Relaxed structures from a DFT study of CHCO adsorbed on Cu(111)

They can include metastable forms and reference structures, such as a clean host or a free molecule. Learned potentials proposed many of the starting structures, and made any amorphous part.

A slab (C2Cu64HO), relaxed in rev-vdW-DF2 with the first 32 atoms held:
68
Lattice="10.2041 0 0 -5.102 8.837 0 0 0 22.5" pbc="T T F"
Cu 1.276 0.736 6
Cu 3.826 0.736 6
Cu 6.378 0.736 6
Cu 8.929 0.736 6
Cu 0 2.946 6
Cu 2.551 2.946 6
Cu 5.102 2.946 6
Cu 7.653 2.946 6
Cu -1.276 5.155 6
Cu 1.275 5.155 6
Cu 3.826 5.155 6
Cu 6.378 5.155 6
Cu -2.551 7.364 6
Cu 0 7.364 6
Cu 2.551 7.364 6
Cu 5.102 7.364 6
Cu 0 0 8.083
Cu 2.551 0 8.083
Cu 5.102 0 8.083
Cu 7.653 0 8.083
Cu -1.276 2.209 8.083
Cu 1.275 2.209 8.083
Cu 3.826 2.209 8.083
Cu 6.378 2.209 8.083
Cu -2.551 4.418 8.083
Cu 0 4.418 8.083
Cu 2.551 4.418 8.083
Cu 5.102 4.418 8.083
Cu -3.827 6.628 8.083
Cu -1.276 6.628 8.083
Cu 1.276 6.628 8.083
Cu 3.826 6.628 8.083
Cu 5.072 1.496 10.141
Cu -1.31 3.701 10.137
Cu 1.252 3.7 10.141
Cu 3.799 3.697 10.139
Cu 6.345 3.697 10.142
Cu -2.583 5.911 10.143
Cu 2.523 5.909 10.144
Cu 5.071 5.917 10.146
Cu -1.303 8.125 10.145
Cu 1.248 8.124 10.145
Cu -0.03 1.482 10.17
Cu 2.492 1.481 10.187
Cu 7.652 1.478 10.186
Cu -0.03 5.913 10.151
Cu -3.857 8.133 10.154
Cu 3.797 8.13 10.154
Cu 3.798 0.764 12.206
Cu 6.331 0.764 12.206
Cu -0.036 3.026 12.152
Cu 2.523 2.989 12.198
Cu 5.065 2.972 12.209
Cu 7.61 2.986 12.2
Cu -1.317 5.188 12.211
Cu 1.241 5.189 12.212
Cu 3.789 5.176 12.205
Cu 6.342 5.177 12.204
Cu -2.568 7.378 12.187
Cu -0.036 7.392 12.213
Cu 2.494 7.374 12.187
Cu 5.062 7.352 12.174
Cu 1.252 0.767 12.328
Cu 8.876 0.75 12.329
C -0.028 0.401 13.897
H 5.107 8.27 14.417
C -0.077 1.441 14.723
O -0.118 2.379 15.421

A slab (C2Cu64HO), relaxed in rev-vdW-DF2 with the first 32 atoms held:
68
Lattice="10.2041 0 0 -5.102 8.837 0 0 0 22.5" pbc="T T F"
Cu 1.276 0.736 6
Cu 3.826 0.736 6
Cu 6.378 0.736 6
Cu 8.929 0.736 6
Cu 0 2.946 6
Cu 2.551 2.946 6
Cu 5.102 2.946 6
Cu 7.653 2.946 6
Cu -1.276 5.155 6
Cu 1.275 5.155 6
Cu 3.826 5.155 6
Cu 6.378 5.155 6
Cu -2.551 7.364 6
Cu 0 7.364 6
Cu 2.551 7.364 6
Cu 5.102 7.364 6
Cu 0 0 8.083
Cu 2.551 0 8.083
Cu 5.102 0 8.083
Cu 7.653 0 8.083
Cu -1.276 2.209 8.083
Cu 1.275 2.209 8.083
Cu 3.826 2.209 8.083
Cu 6.378 2.209 8.083
Cu -2.551 4.418 8.083
Cu 0 4.418 8.083
Cu 2.551 4.418 8.083
Cu 5.102 4.418 8.083
Cu -3.827 6.628 8.083
Cu -1.276 6.628 8.083
Cu 1.276 6.628 8.083
Cu 3.826 6.628 8.083
Cu 2.521 1.49 10.142
Cu 5.065 1.493 10.14
Cu 7.622 1.487 10.142
Cu 6.343 3.699 10.144
Cu -2.583 5.913 10.144
Cu -0.028 5.911 10.142
Cu -1.311 8.123 10.14
Cu 1.24 8.121 10.133
Cu -0.028 1.49 10.15
Cu -1.303 3.698 10.15
Cu 1.247 3.698 10.15
Cu 3.794 3.724 10.182
Cu 2.539 5.899 10.165
Cu 5.066 5.912 10.158
Cu -3.878 8.108 10.182
Cu 3.814 8.108 10.165
Cu 1.242 0.767 12.207
Cu 3.787 0.759 12.209
Cu 6.337 0.763 12.203
Cu 8.891 0.767 12.196
Cu 5.073 2.941 12.195
Cu -0.036 2.966 12.216
Cu 2.508 2.96 12.207
Cu 7.624 2.96 12.208
Cu -1.302 5.173 12.208
Cu 1.23 5.172 12.196
Cu 6.378 5.155 12.167
Cu -2.562 7.392 12.195
Cu -0.043 7.386 12.203
Cu 2.467 7.413 12.156
Cu 3.797 5.157 12.326
Cu 5.087 7.389 12.325
C 4.72 6.113 13.897
H 5.554 5.63 14.425
C 3.814 6.641 14.715
O 3 7.115 15.408

A slab (C2Cu64HO), relaxed in rev-vdW-DF2 with the first 32 atoms held:
68
Lattice="10.2041 0 0 -5.102 8.837 0 0 0 22.5" pbc="T T F"
Cu 1.276 0.736 6
Cu 3.826 0.736 6
Cu 6.378 0.736 6
Cu 8.929 0.736 6
Cu 0 2.946 6
Cu 2.551 2.946 6
Cu 5.102 2.946 6
Cu 7.653 2.946 6
Cu -1.276 5.155 6
Cu 1.275 5.155 6
Cu 3.826 5.155 6
Cu 6.378 5.155 6
Cu -2.551 7.364 6
Cu 0 7.364 6
Cu 2.551 7.364 6
Cu 5.102 7.364 6
Cu 0 0 8.083
Cu 2.551 0 8.083
Cu 5.102 0 8.083
Cu 7.653 0 8.083
Cu -1.276 2.209 8.083
Cu 1.275 2.209 8.083
Cu 3.826 2.209 8.083
Cu 6.378 2.209 8.083
Cu -2.551 4.418 8.083
Cu 0 4.418 8.083
Cu 2.551 4.418 8.083
Cu 5.102 4.418 8.083
Cu -3.827 6.628 8.083
Cu -1.276 6.628 8.083
Cu 1.276 6.628 8.083
Cu 3.826 6.628 8.083
Cu 7.624 1.493 10.142
Cu -1.306 3.697 10.141
Cu 1.247 3.698 10.144
Cu 3.799 3.698 10.147
Cu 6.349 3.697 10.139
Cu -2.581 5.908 10.133
Cu -0.031 5.912 10.142
Cu 2.523 5.914 10.149
Cu 5.074 5.91 10.142
Cu 1.248 8.122 10.149
Cu 3.799 8.122 10.148
Cu -0.003 1.481 10.18
Cu 2.52 1.484 10.16
Cu 5.048 1.483 10.181
Cu -3.858 8.137 10.163
Cu -1.306 8.139 10.164
Cu 6.349 0.76 12.206
Cu 8.886 0.76 12.205
Cu -0.053 2.991 12.196
Cu 2.517 3.011 12.171
Cu 5.085 2.994 12.195
Cu 7.616 2.969 12.207
Cu -1.309 5.176 12.204
Cu 1.237 5.187 12.207
Cu 3.791 5.189 12.209
Cu 6.339 5.176 12.205
Cu -2.589 7.338 12.155
Cu -0.028 7.384 12.196
Cu 2.515 7.39 12.214
Cu 5.056 7.38 12.194
Cu 1.228 0.764 12.332
Cu 3.798 0.783 12.323
C 2.511 1.11 13.904
H 2.479 2.077 14.426
C 2.568 0.068 14.727
O -2.487 7.966 15.422
